Relaxed structures from a DFT study of interstitial O in amorphous In-Ga oxide (In:Ga = 1:5)

They can include metastable forms and reference structures, such as a clean host or a free molecule. Learned potentials proposed many of the starting structures, and made any amorphous part.

A periodic cell (Ga60In12O109), relaxed in r2SCAN:
181
Lattice="13.0556 0 0 0 13.0556 0 0 0 13.0556" pbc="T T T"
In 7.941 7.776 0.072
O 7.791 1.141 0.221
O 11.45 9.567 0.172
O 9.174 11.849 0.165
O 11.737 4.961 0.307
O 9.617 6.462 0.394
Ga 11.415 6.831 0.399
Ga 0.457 4.432 0.696
In 2.023 7.64 0.698
Ga 4.572 9.256 0.783
O 0.163 2.575 0.87
O 4.537 0.669 1.007
O 5.798 3.395 0.992
O 2.094 5.513 1.016
O 7.208 5.928 1.047
Ga 4.159 2.465 1.123
Ga 5.569 5.205 1.178
O 3.826 10.921 1.241
O 8.664 9.264 1.322
O 9.29 3.777 1.438
O 6.487 12.053 1.42
O 10.05 0.794 1.629
Ga 1.679 10.98 1.716
O 12.781 11.153 1.71
Ga 8.781 5.5 1.816
Ga 12.335 9.329 1.904
Ga 11.546 12.618 1.884
O 3.848 8.125 2.011
O 1.222 9.114 2.012
O 11.609 7.565 2.08
Ga 4.785 12.254 2.131
In 8.441 12.26 2.202
O 3.052 3.195 2.341
O 12.855 0.57 2.631
O 0.392 4.326 2.687
Ga 2.805 5.058 2.716
O 4.636 5.621 2.693
Ga 0.049 2.416 2.77
O 10.354 11.495 2.835
In 9.38 2.321 2.932
O 6.696 7.921 2.881
Ga 8.024 9.131 3.084
Ga 5.014 7.397 3.27
O 2.111 11.894 3.258
O 9.353 6.065 3.471
O 8.101 0.816 3.607
O 11.381 2.744 3.626
O 1.542 6.683 3.603
O 7.651 10.858 3.6
Ga 10.692 7.459 3.683
O 7.648 3.796 3.754
O 9.662 8.943 3.943
O 12.262 9.254 3.878
O 4.75 11.897 3.92
O 1.35 1.864 4.083
Ga 0.313 5.458 4.132
Ga 0.807 13.031 4.076
O 4.773 2.138 4.256
Ga 3.022 2.657 4.344
Ga 10.896 10.499 4.285
In 1.173 8.581 4.361
O 2.76 4.539 4.539
Ga 6.124 3.213 4.738
O 11.82 6.375 4.71
Ga 6.22 11.038 4.709
O 12.451 11.794 4.736
Ga 8.608 4.979 4.795
O 4.122 7.231 4.926
Ga 3.166 11.554 4.934
O 11.78 0.021 5.137
O 2.772 9.698 5.109
O 5.86 9.366 5.177
Ga 11.611 3.324 5.328
Ga 7.832 0.606 5.377
O 9.835 3.821 5.59
O 0.091 4.278 5.616
O 5.466 4.729 5.602
O 1.846 12.714 5.653
Ga 3.769 5.575 5.761
Ga 4.291 8.848 5.847
O 7.299 2.307 6.04
O 10.304 10.893 6.04
O 6.824 12.265 5.963
O 9.419 0.767 6.284
O 7.971 5.759 6.284
O 0.39 8.04 6.385
O 10.274 8.02 6.388
O 2.648 2.656 6.519
Ga 11.886 7.066 6.459
O 4.16 11.594 6.599
Ga 10.783 12.603 6.664
O 11.423 2.365 6.909
Ga 9.494 2.529 6.888
Ga 1.349 3.883 6.94
O 2.265 5.453 7.046
Ga 6.301 5.491 7.142
O 5.069 1.313 7.319
Ga 10.31 9.606 7.338
Ga 1.246 12.365 7.319
Ga 5.628 12.613 7.37
O 4.596 6.324 7.478
O 11.176 5.998 7.746
O 4.46 9.041 7.683
O 12.544 12.848 7.725
In 9.04 6.857 7.768
Ga 3.397 1.723 7.902
Ga 6.789 2.172 7.87
O 1.825 10.736 7.882
Ga 12.488 1.704 8.231
O 6.087 3.885 8.162
In 0.797 8.976 8.24
O 6.953 6.844 8.348
Ga 3.681 10.658 8.285
O 7.2 0.426 8.387
O 11.835 9.599 8.384
O 10.079 12.119 8.444
O 2.009 0.581 8.508
O 8.68 2.727 8.487
O 0.593 3.138 8.514
Ga 3.061 6.188 8.557
Ga 5.608 8.021 8.739
O 9.187 8.915 8.651
O 5.06 11.79 8.934
O 2.298 7.768 8.965
Ga 8.58 12.811 9.389
O 9.275 5.635 9.476
O 11.428 1.148 9.591
O 3.999 2.375 9.575
Ga 5 3.956 9.631
Ga 11.242 5.764 9.582
Ga 11.607 12.266 9.571
O 0.178 5.733 9.76
O 6.45 9.297 9.838
O 3.477 4.947 9.857
Ga 8.282 9.525 10.107
O 3.373 10.171 10.131
In 9.936 2.545 10.218
O 4.584 7.441 10.208
Ga 11.536 9.103 10.199
O 7.859 11.345 10.199
Ga 1.401 0.467 10.316
Ga 0.229 3.87 10.323
O 11.402 4.014 10.291
Ga 6.015 11.069 10.299
O 0.373 8.904 10.436
O 0.236 12.132 10.392
Ga 7.939 5.272 10.635
O 11.318 7.323 10.692
Ga 2.992 8.415 10.652
O 6.38 4.185 10.834
O 11.09 10.817 10.785
O 9.074 0.752 10.866
O 0.521 1.939 11.03
Ga 0.341 7.079 11.055
O 2.945 0.164 11.224
Ga 4.045 1.602 11.269
O 7.284 6.8 11.348
O 5.809 1.305 11.592
O 2.186 6.96 11.577
O 8.822 3.928 11.707
Ga 5.528 7.156 11.731
O 8.989 9.064 11.705
O 0.981 4.391 11.931
O 5.424 11.619 11.928
In 2.957 4.964 11.959
In 3.329 11.256 11.972
In 12.664 11.133 12.285
O 10.744 2.224 12.359
O 3.567 2.946 12.44
In 7.017 2.867 12.409
Ga 12.529 1.593 12.543
O 3.23 9.056 12.514
O 4.675 5.883 12.747
Ga 9.567 0.579 12.764
Ga 6.213 0.029 12.94
Ga 10.291 3.926 12.941
O 0.028 7.293 12.893
O 5.957 8.566 12.879
O 11.824 12.978 12.934
O 1.541 11.369 12.956
Ga 9.687 10.131 13.052

A periodic cell (Ga60In12O109), relaxed in HSE06:
181
Lattice="13.0556 0 0 0 13.0556 0 0 0 13.0556" pbc="T T T"
Ga 9.681 10.124 0.015
In 7.944 7.769 0.065
O 7.782 1.14 0.191
O 11.452 9.602 0.184
O 9.181 11.845 0.182
O 11.737 4.947 0.316
O 9.619 6.456 0.408
Ga 11.42 6.809 0.424
Ga 0.462 4.425 0.695
In 2.013 7.643 0.679
Ga 4.562 9.249 0.769
O 0.166 2.574 0.877
O 4.543 0.67 1.017
O 5.802 3.399 0.965
O 2.081 5.524 1.02
Ga 4.167 2.465 1.11
O 7.204 5.952 1.081
Ga 5.573 5.205 1.158
O 3.835 10.917 1.226
O 8.659 9.241 1.325
O 6.494 12.073 1.424
O 9.298 3.78 1.455
O 10.042 0.791 1.625
Ga 1.679 10.969 1.704
O 12.792 11.162 1.719
Ga 8.777 5.498 1.825
Ga 12.343 9.338 1.904
Ga 11.546 12.618 1.887
O 3.841 8.116 1.989
O 1.219 9.108 1.988
O 11.604 7.579 2.084
Ga 4.788 12.242 2.126
In 8.445 12.262 2.212
O 3.068 3.195 2.331
O 12.84 0.579 2.644
O 0.401 4.327 2.692
Ga 2.807 5.048 2.704
O 4.63 5.619 2.666
Ga 0.054 2.418 2.776
O 10.356 11.495 2.835
In 9.4 2.316 2.929
O 6.676 7.949 2.923
Ga 8.027 9.131 3.091
Ga 5.002 7.386 3.249
O 2.115 11.879 3.247
O 9.348 6.061 3.479
O 8.137 0.818 3.618
O 11.382 2.755 3.628
O 1.534 6.692 3.637
O 7.647 10.859 3.592
Ga 10.683 7.452 3.679
O 7.654 3.793 3.767
O 9.673 8.944 3.938
O 12.281 9.275 3.874
O 4.748 11.87 3.911
O 1.37 1.851 4.063
Ga 0.312 5.459 4.136
Ga 0.822 13.019 4.056
O 4.775 2.147 4.265
Ga 3.028 2.66 4.331
Ga 10.909 10.506 4.285
In 1.163 8.577 4.381
O 2.772 4.54 4.527
Ga 6.128 3.217 4.741
O 11.82 6.383 4.709
Ga 6.228 11.042 4.713
O 12.432 11.842 4.735
Ga 8.61 4.974 4.807
O 4.142 7.232 4.917
Ga 3.167 11.539 4.934
O 11.747 0.016 5.144
O 2.779 9.683 5.104
Ga 11.607 3.324 5.331
O 5.889 9.394 5.251
Ga 7.838 0.618 5.382
O 9.834 3.815 5.6
O 0.09 4.272 5.612
O 5.471 4.731 5.599
O 1.838 12.689 5.644
Ga 3.775 5.576 5.752
Ga 4.307 8.843 5.844
O 7.292 2.306 6.043
O 10.318 10.883 6.045
O 6.811 12.29 5.952
O 9.41 0.768 6.309
O 7.976 5.75 6.296
O 0.375 8.04 6.391
O 10.257 8.011 6.392
O 2.636 2.651 6.525
Ga 11.871 7.069 6.459
O 4.152 11.6 6.602
Ga 10.771 12.597 6.67
O 11.424 2.37 6.909
Ga 9.503 2.53 6.902
Ga 1.347 3.882 6.942
O 2.272 5.442 7.043
Ga 6.299 5.494 7.139
O 5.066 1.311 7.346
Ga 10.31 9.594 7.336
Ga 1.25 12.366 7.317
Ga 5.622 12.614 7.368
O 4.592 6.314 7.46
O 4.446 9.031 7.684
O 12.552 12.858 7.724
O 11.168 6.01 7.751
In 9.028 6.862 7.773
Ga 3.392 1.729 7.906
Ga 6.792 2.172 7.869
O 1.823 10.734 7.877
Ga 12.486 1.704 8.224
O 6.092 3.886 8.162
In 0.807 8.973 8.231
O 6.942 6.865 8.325
Ga 3.68 10.652 8.279
O 7.201 0.431 8.391
O 11.841 9.576 8.368
O 10.086 12.129 8.449
O 2.012 0.579 8.511
O 8.69 2.721 8.497
O 0.585 3.136 8.515
Ga 3.072 6.186 8.544
O 9.181 8.923 8.648
Ga 5.616 8.045 8.744
O 5.073 11.767 8.921
O 2.293 7.754 8.96
Ga 8.582 12.817 9.386
O 9.266 5.649 9.48
O 11.43 1.154 9.584
O 3.986 2.39 9.579
Ga 5.007 3.957 9.628
Ga 11.234 5.768 9.581
Ga 11.61 12.278 9.572
O 0.163 5.722 9.775
O 6.463 9.307 9.845
O 3.503 4.968 9.861
Ga 8.293 9.537 10.109
O 3.358 10.172 10.125
In 9.944 2.537 10.225
O 4.591 7.463 10.208
Ga 11.559 9.106 10.181
O 7.862 11.352 10.195
Ga 1.396 0.474 10.316
Ga 0.213 3.867 10.328
O 11.389 4.014 10.289
Ga 6.023 11.075 10.298
O 0.384 8.89 10.413
O 0.23 12.147 10.4
Ga 7.948 5.261 10.646
Ga 2.986 8.412 10.641
O 11.32 7.335 10.668
O 6.396 4.167 10.821
O 11.115 10.813 10.772
O 9.095 0.745 10.864
O 0.509 1.937 11.035
Ga 0.331 7.079 11.048
O 2.935 0.169 11.228
Ga 4.031 1.608 11.267
O 7.278 6.776 11.367
O 5.788 1.306 11.597
O 2.177 6.962 11.579
O 8.822 3.919 11.717
Ga 5.525 7.156 11.729
O 8.975 9.076 11.715
O 0.989 4.377 11.932
In 2.951 4.969 11.947
O 5.412 11.626 11.918
In 3.321 11.253 11.955
In 12.657 11.15 12.29
O 10.743 2.22 12.367
In 7.008 2.855 12.389
O 3.563 2.952 12.437
O 3.228 9.052 12.501
Ga 12.527 1.596 12.552
O 4.677 5.868 12.727
Ga 9.555 0.573 12.766
Ga 6.198 0.032 12.943
O 0.012 7.289 12.884
O 5.954 8.547 12.888
O 1.539 11.342 12.944
O 11.834 12.982 12.947
Ga 10.286 3.915 12.953

A periodic cell (Ga60In12O108), relaxed in r2SCAN:
180
Lattice="13.0556 0 0 0 13.0556 0 0 0 13.0556" pbc="T T T"
Ga 9.665 10.042 0.038
In 7.818 7.766 0.128
O 7.917 1.068 0.195
O 9.278 11.78 0.241
O 11.651 5.1 0.264
Ga 11.35 7.045 0.328
O 11.386 9.338 0.295
O 9.559 6.567 0.478
Ga 0.367 4.592 0.62
In 1.972 7.638 0.74
Ga 4.487 9.241 0.747
O 0.116 2.733 0.788
O 4.582 0.617 1.003
O 5.809 3.319 0.964
O 2.078 5.479 0.981
Ga 4.164 2.398 1.1
Ga 5.534 5.122 1.138
O 7.156 5.882 1.061
O 3.78 10.896 1.266
O 9.253 3.727 1.374
O 8.565 9.273 1.367
O 6.526 11.988 1.401
Ga 1.637 11.011 1.742
O 12.611 11.209 1.712
O 10.213 0.671 1.751
Ga 8.749 5.444 1.763
O 3.738 8.087 1.952
Ga 12.264 9.347 2.041
O 11.652 7.513 2.146
O 1.143 9.18 2.053
Ga 4.821 12.195 2.106
In 8.477 12.17 2.209
O 0.067 0.625 2.348
O 3.046 3.088 2.336
O 4.556 5.548 2.623
Ga 11.59 12.623 2.581
Ga 0.1 2.475 2.671
O 0.422 4.408 2.692
Ga 2.725 4.927 2.663
O 6.517 7.939 2.758
In 9.386 2.279 2.875
Ga 7.863 9.078 3.085
O 10.262 11.378 3.116
Ga 4.884 7.311 3.191
O 2.071 11.887 3.281
O 9.322 5.904 3.439
O 8.123 0.758 3.576
O 11.424 2.699 3.564
O 1.494 6.773 3.646
Ga 10.592 7.265 3.603
O 7.643 10.808 3.646
O 7.645 3.706 3.764
O 4.771 11.863 3.902
Ga 0.911 0.148 4.032
O 9.479 8.684 3.965
O 12.206 9.4 3.962
O 1.328 1.984 4.131
Ga 0.27 5.558 4.15
O 4.781 2.078 4.296
Ga 3.057 2.659 4.399
In 1.132 8.652 4.41
O 2.79 4.538 4.512
Ga 10.552 10.144 4.454
O 12.175 12.769 4.505
Ga 6.157 3.119 4.771
Ga 8.575 4.899 4.82
O 11.752 6.447 4.791
Ga 6.212 11.021 4.756
O 4.141 7.195 4.901
Ga 3.197 11.54 4.921
O 2.824 9.69 5.078
Ga 11.645 3.371 5.241
O 5.925 9.333 5.219
Ga 7.958 0.51 5.357
O 9.854 3.773 5.544
O 0.099 4.336 5.59
O 5.518 4.67 5.605
O 1.904 12.716 5.613
Ga 3.813 5.542 5.748
Ga 4.327 8.808 5.82
O 7.412 2.202 6.042
O 6.89 12.234 5.982
O 9.648 0.681 6.112
O 10.537 11.005 6.088
Ga 11.225 12.731 6.059
O 8.016 5.802 6.271
O 0.374 8.171 6.402
O 2.698 2.67 6.507
Ga 11.792 7.346 6.473
O 10.269 8.407 6.486
O 4.223 11.591 6.576
Ga 9.585 2.437 6.825
O 11.5 2.355 6.783
Ga 1.368 3.9 6.893
O 2.305 5.45 7.022
Ga 6.357 5.484 7.138
O 5.139 1.312 7.326
Ga 1.315 12.389 7.291
O 12.61 12.974 7.337
O 4.636 6.293 7.449
Ga 5.684 12.606 7.383
O 4.456 9.027 7.657
Ga 10.305 9.985 7.658
O 11.109 6.255 7.768
In 9.031 7.051 7.754
O 1.852 10.745 7.841
Ga 3.451 1.725 7.89
Ga 6.89 2.138 7.877
Ga 12.529 1.674 8.124
O 6.176 3.862 8.16
O 6.96 6.882 8.322
In 0.812 9 8.298
Ga 3.703 10.65 8.258
O 7.28 0.368 8.386
O 8.771 2.654 8.426
O 0.593 3.14 8.441
O 2.022 0.611 8.476
Ga 3.106 6.176 8.544
O 11.864 9.562 8.576
Ga 5.596 8.023 8.732
O 9.105 9.016 8.723
O 10.077 11.796 8.666
O 2.314 7.75 8.929
O 5.057 11.799 8.933
O 11.435 1.093 9.442
Ga 8.584 12.679 9.448
O 9.249 5.737 9.465
O 4.059 2.333 9.571
Ga 5.049 3.921 9.614
Ga 11.188 5.821 9.58
O 0.129 5.757 9.683
O 3.506 4.896 9.818
Ga 11.491 12.258 9.82
O 6.387 9.288 9.867
O 3.384 10.161 10.113
In 9.977 2.482 10.201
Ga 0.198 3.886 10.223
O 11.373 4.015 10.175
O 4.546 7.415 10.171
Ga 8.205 9.518 10.204
O 0.229 12.094 10.24
Ga 1.348 0.467 10.273
Ga 5.915 11.037 10.344
Ga 11.659 9.06 10.375
O 7.76 11.337 10.373
O 0.482 8.8 10.506
Ga 7.937 5.279 10.617
Ga 2.935 8.405 10.64
O 6.41 4.136 10.832
O 9.211 0.647 10.853
O 11.337 7.288 10.877
O 0.52 1.986 10.955
O 11.137 10.721 11.038
Ga 0.398 6.953 11.095
O 2.898 0.155 11.191
Ga 4.068 1.546 11.259
O 7.243 6.777 11.364
O 5.843 1.268 11.611
O 2.239 6.902 11.576
O 8.834 3.945 11.669
Ga 5.475 7.095 11.692
O 0.913 4.477 11.841
O 8.921 9.005 11.774
In 2.939 4.893 11.925
In 3.231 11.255 11.958
O 5.329 11.611 11.964
O 10.744 2.297 12.346
In 7.097 2.811 12.414
O 3.539 2.879 12.428
O 11.708 0.036 12.464
Ga 12.534 1.679 12.489
O 3.11 9.092 12.502
In 12.552 11.207 12.534
O 4.667 5.793 12.701
Ga 9.765 0.481 12.785
O 5.851 8.529 12.839
Ga 10.291 3.979 12.899
O 0.081 7.206 12.941
Ga 6.265 13.039 12.935
O 1.471 11.445 13.008

A periodic cell (Ga60In12O109, charge -1, net moment 1 μB), relaxed in r2SCAN:
181
Lattice="13.0556 0 0 0 13.0556 0 0 0 13.0556" pbc="T T T"
O 7.848 1.018 0.065
In 7.853 7.762 0.127
O 11.624 5.026 0.293
O 9.496 11.785 0.334
Ga 11.329 6.991 0.452
O 11.234 8.967 0.458
Ga 0.371 4.627 0.633
O 9.53 6.511 0.565
In 2.011 7.605 0.715
Ga 4.526 9.216 0.743
O 0.202 2.727 0.823
O 5.793 3.301 0.933
O 4.537 0.593 0.964
O 2.127 5.468 0.977
Ga 4.147 2.384 1.072
O 7.107 5.92 1.127
Ga 5.513 5.1 1.169
O 3.823 10.871 1.246
O 8.525 9.377 1.253
O 6.546 12.05 1.403
O 9.248 3.72 1.465
O 12.594 11.05 1.473
O 10.089 0.821 1.64
Ga 1.621 10.944 1.689
Ga 8.683 5.427 1.843
O 3.768 8.067 1.944
Ga 11.571 12.643 1.851
O 1.176 9.118 2.025
Ga 12.296 9.202 1.996
Ga 4.824 12.189 2.089
In 8.501 12.302 2.207
O 3.106 3.104 2.343
O 11.803 7.285 2.285
O 12.995 0.562 2.451
Ga 0.19 2.459 2.69
O 0.54 4.422 2.697
Ga 2.679 4.925 2.704
O 4.547 5.553 2.65
O 6.52 8.082 2.769
In 9.535 2.35 3.044
Ga 7.948 9.167 2.99
Ga 4.936 7.313 3.176
O 10.471 11.704 3.155
O 2.063 11.833 3.224
O 11.591 2.708 3.548
O 9.253 6.013 3.501
O 7.738 10.892 3.614
O 8.212 0.827 3.654
O 7.468 3.881 3.703
Ga 10.607 7.31 3.662
O 1.499 6.722 3.777
O 9.618 8.859 3.815
O 12.255 9.386 3.907
O 4.782 11.858 3.885
Ga 0.868 0.043 3.999
O 1.454 1.845 4.003
Ga 0.182 5.535 4.16
O 4.823 2.048 4.338
Ga 3.102 2.626 4.383
In 1.145 8.632 4.439
Ga 10.708 10.329 4.4
O 2.842 4.5 4.541
Ga 6.284 11.075 4.712
O 12.327 12.219 4.661
Ga 6.135 3.175 4.771
Ga 8.57 4.868 4.791
O 11.715 6.432 4.874
O 4.226 7.221 4.909
Ga 3.199 11.521 4.899
O 2.853 9.676 5.049
O 9.724 3.41 5.078
O 5.993 9.418 5.268
Ga 8.046 0.561 5.436
Ga 11.684 3.1 5.361
O 0.108 4.245 5.542
O 5.515 4.724 5.638
O 1.827 12.615 5.598
Ga 3.825 5.582 5.742
Ga 4.382 8.854 5.794
O 10.374 11.092 6.05
O 6.902 12.295 5.958
O 7.395 2.254 6.102
Ga 11.293 12.845 6.119
O 12.371 1.473 6.165
O 9.696 0.814 6.261
O 8.156 5.523 6.416
O 0.357 8.246 6.44
O 10.247 8.399 6.43
O 2.718 2.653 6.477
Ga 11.797 7.384 6.5
O 4.202 11.6 6.56
Ga 9.378 2.659 6.84
Ga 1.418 3.924 6.812
O 2.326 5.494 6.989
O 11.031 3.407 7.224
Ga 6.378 5.436 7.172
Ga 1.231 12.32 7.279
O 5.109 1.273 7.373
Ga 5.686 12.578 7.368
O 4.649 6.322 7.532
O 12.47 12.236 7.497
O 4.444 9.019 7.636
Ga 10.269 9.982 7.579
In 9.062 7.023 7.768
Ga 3.397 1.689 7.87
Ga 6.814 2.102 7.939
Ga 12.27 2.204 7.883
O 11.139 6.395 7.87
O 1.868 10.723 7.907
O 6.058 3.831 8.149
O 6.99 6.885 8.246
Ga 3.701 10.632 8.249
O 7.267 0.32 8.41
O 1.954 0.571 8.422
O 0.652 3.253 8.419
In 0.754 9.028 8.369
O 8.592 2.685 8.517
Ga 3.065 6.194 8.551
O 11.783 9.564 8.638
Ga 5.563 7.955 8.679
O 9.073 9.009 8.665
O 10.007 11.719 8.715
O 5.054 11.773 8.916
O 2.285 7.773 8.963
O 11.422 1.198 9.122
Ga 11.647 12.384 9.183
O 9.251 5.68 9.474
Ga 8.574 12.647 9.489
O 3.95 2.341 9.554
Ga 4.966 3.92 9.608
Ga 11.195 5.793 9.613
O 0.151 5.776 9.719
O 3.438 4.905 9.828
O 6.374 9.25 9.8
In 9.984 2.499 10.132
O 3.437 10.14 10.127
Ga 1.29 0.51 10.192
Ga 0.231 3.913 10.217
O 11.401 4.003 10.206
O 4.561 7.383 10.178
Ga 8.184 9.486 10.155
Ga 5.899 10.98 10.315
O 0.064 12.178 10.296
Ga 11.562 8.993 10.42
O 7.74 11.307 10.413
Ga 7.94 5.225 10.62
O 0.413 8.833 10.578
Ga 2.977 8.386 10.657
O 9.317 0.632 10.823
O 6.37 4.12 10.796
O 0.447 1.975 10.929
O 11.326 7.22 10.911
O 2.831 0.131 11.118
Ga 0.364 6.966 11.142
Ga 3.991 1.53 11.225
O 11.038 10.494 11.345
O 7.259 6.718 11.379
O 5.764 1.249 11.558
O 2.227 6.909 11.586
O 8.804 3.891 11.699
Ga 5.5 7.053 11.695
O 8.887 8.95 11.715
O 0.923 4.425 11.862
In 2.929 4.893 11.945
In 3.276 11.252 11.947
O 5.346 11.583 11.945
O 10.759 2.266 12.312
In 12.688 11.279 12.266
In 7.023 2.791 12.358
O 3.503 2.857 12.413
Ga 12.566 1.727 12.524
O 3.132 9.084 12.504
Ga 9.699 0.53 12.742
O 4.674 5.763 12.703
O 5.869 8.505 12.812
O 11.866 0.054 12.895
Ga 9.783 10.025 12.937
Ga 6.218 13.025 12.89
Ga 10.245 3.921 12.959
O 0.093 7.055 13.007
O 1.538 11.482 12.977

A periodic cell (Ga60In12O109, charge -1, net moment 1 μB), relaxed in HSE06:
181
Lattice="13.0556 0 0 0 13.0556 0 0 0 13.0556" pbc="T T T"
O 7.84 1.033 0.023
In 7.866 7.754 0.109
O 11.639 5.018 0.302
O 9.48 11.784 0.312
Ga 11.337 6.989 0.483
O 11.202 8.961 0.505
Ga 0.376 4.595 0.643
O 9.539 6.499 0.562
In 1.996 7.609 0.703
Ga 4.517 9.202 0.737
O 0.203 2.699 0.845
O 5.799 3.314 0.912
O 4.55 0.597 0.976
O 2.104 5.477 0.98
Ga 4.162 2.386 1.061
O 7.113 5.932 1.136
Ga 5.522 5.109 1.159
O 8.504 9.357 1.249
O 3.847 10.867 1.228
O 6.561 12.075 1.403
O 9.261 3.726 1.479
O 12.607 11.055 1.464
O 10.073 0.814 1.629
Ga 1.612 10.937 1.679
Ga 8.685 5.428 1.845
O 3.752 8.059 1.931
Ga 11.539 12.617 1.864
O 1.172 9.119 2.013
Ga 12.298 9.209 2.001
Ga 4.838 12.178 2.084
In 8.512 12.269 2.216
O 3.135 3.107 2.338
O 11.81 7.28 2.303
O 12.917 0.553 2.547
O 4.541 5.559 2.629
Ga 0.166 2.457 2.712
O 0.547 4.415 2.705
Ga 2.688 4.914 2.688
O 6.499 8.078 2.806
In 9.537 2.337 3.032
Ga 7.934 9.149 2.986
O 10.428 11.664 3.106
Ga 4.914 7.312 3.172
O 2.084 11.834 3.201
O 11.572 2.744 3.549
O 9.254 6.001 3.503
O 7.717 10.869 3.611
O 8.236 0.817 3.653
O 7.452 3.887 3.715
Ga 10.602 7.298 3.665
O 1.481 6.739 3.806
O 9.604 8.837 3.817
O 12.252 9.408 3.904
O 4.788 11.838 3.879
Ga 0.94 0.052 3.992
O 1.476 1.848 3.977
Ga 0.185 5.534 4.164
O 4.822 2.054 4.361
Ga 3.112 2.641 4.376
Ga 10.671 10.326 4.364
O 2.847 4.508 4.529
In 1.123 8.633 4.459
Ga 6.285 11.062 4.723
O 12.409 12.217 4.7
Ga 6.131 3.182 4.781
Ga 8.562 4.865 4.794
O 11.715 6.433 4.878
O 4.219 7.219 4.909
Ga 3.222 11.504 4.905
O 9.704 3.401 5.079
O 2.842 9.668 5.052
O 5.982 9.421 5.305
Ga 8.04 0.564 5.429
Ga 11.664 3.12 5.362
O 0.107 4.241 5.542
O 1.862 12.609 5.595
O 5.508 4.721 5.65
Ga 3.826 5.582 5.742
Ga 4.375 8.844 5.802
O 10.411 11.091 6.032
O 6.899 12.3 5.953
O 7.391 2.247 6.104
Ga 11.287 12.853 6.136
O 12.338 1.487 6.157
O 9.687 0.806 6.261
O 8.148 5.539 6.41
O 0.342 8.248 6.449
O 10.24 8.399 6.436
O 2.707 2.65 6.481
Ga 11.785 7.384 6.501
O 4.214 11.589 6.566
Ga 9.374 2.648 6.839
Ga 1.415 3.923 6.815
O 2.342 5.477 6.997
O 11.016 3.418 7.213
Ga 6.378 5.442 7.173
Ga 1.258 12.324 7.276
O 5.109 1.265 7.397
Ga 5.689 12.575 7.369
O 4.654 6.321 7.531
O 12.494 12.261 7.487
O 4.434 9.008 7.643
Ga 10.282 9.979 7.569
In 9.056 7.029 7.77
Ga 3.399 1.698 7.872
Ga 6.818 2.099 7.938
Ga 12.257 2.226 7.872
O 11.127 6.401 7.869
O 1.874 10.722 7.9
O 6.068 3.83 8.152
O 6.988 6.901 8.233
Ga 3.708 10.623 8.253
O 7.272 0.32 8.411
O 1.964 0.571 8.428
O 0.638 3.257 8.418
In 0.767 9.029 8.359
O 8.6 2.672 8.516
Ga 3.08 6.193 8.55
O 11.797 9.576 8.626
Ga 5.57 7.967 8.686
O 9.082 9.018 8.659
O 10.026 11.731 8.701
O 5.065 11.756 8.911
O 2.283 7.76 8.959
O 11.417 1.21 9.103
Ga 11.66 12.405 9.167
O 9.244 5.692 9.475
Ga 8.59 12.653 9.477
O 3.944 2.355 9.556
Ga 4.977 3.922 9.609
Ga 11.188 5.797 9.608
O 0.14 5.76 9.738
O 3.465 4.92 9.839
O 6.384 9.261 9.803
In 9.985 2.495 10.136
Ga 8.194 9.491 10.148
O 3.412 10.141 10.126
Ga 1.291 0.514 10.194
Ga 0.214 3.908 10.229
O 11.388 4 10.195
O 4.566 7.403 10.184
Ga 5.923 10.994 10.313
O 0.053 12.197 10.297
Ga 11.584 9.003 10.403
O 7.757 11.31 10.39
O 0.428 8.823 10.543
Ga 7.95 5.225 10.631
Ga 2.966 8.384 10.651
O 9.338 0.63 10.813
O 6.386 4.114 10.787
O 0.433 1.968 10.934
O 11.33 7.236 10.876
O 2.825 0.138 11.126
Ga 0.353 6.974 11.133
Ga 3.978 1.541 11.225
O 7.252 6.706 11.388
O 11.074 10.469 11.373
O 5.744 1.262 11.566
O 2.216 6.907 11.587
O 8.807 3.893 11.709
Ga 5.495 7.054 11.699
O 8.882 8.963 11.714
O 0.93 4.397 11.873
In 2.921 4.9 11.942
In 3.285 11.248 11.938
O 5.349 11.599 11.93
O 10.758 2.269 12.317
In 7.016 2.795 12.342
In 12.693 11.309 12.27
O 3.499 2.865 12.415
Ga 12.555 1.727 12.531
O 3.131 9.077 12.496
Ga 9.68 0.525 12.743
O 4.673 5.753 12.692
O 5.869 8.484 12.829
O 11.875 0.059 12.919
Ga 9.78 10.021 12.947
Ga 6.213 13.038 12.893
Ga 10.247 3.923 12.968
O 0.079 7.094 12.988
O 1.547 11.46 12.964
